Relaxed surfaces of Mn6FeZnN2 (P4/mmm)

Miller indices refer to the conventional cell with roughly a = 3.9 Å, c = 7.7 Å. A slab's termination, or an adsorbate's site, needn't be the most stable one. Unless it was free, the lattice is the bulk crystal's, which may come from another functional.

A (001) slab (2 Fe, 12 Mn, 4 N and 2 Zn atoms, net moment 32.8 μB), relaxed in r2SCAN with the first 10 atoms held:
20
Lattice="3.9774 0 0 0 3.9774 0 0 0 27.8072" pbc="T T F"
Mn 0 0 10.997
Fe 1.989 1.989 10.997
Mn 1.989 0 12.917
Mn 0 1.989 12.917
N 0 0 12.953
Mn 0 0 14.854
Zn 1.989 1.989 14.854
N 0 0 16.754
Mn 1.989 0 16.791
Mn 0 1.989 16.791
Mn 0 0 7.021
Zn 1.989 1.989 7.207
N 0 0 9.039
Mn 1.989 0 9.094
Mn 0 1.989 9.094
Mn 0 0 18.728
Fe 1.989 1.989 18.688
Mn 1.989 0 20.602
Mn 0 1.989 20.602
N 0 0 20.713
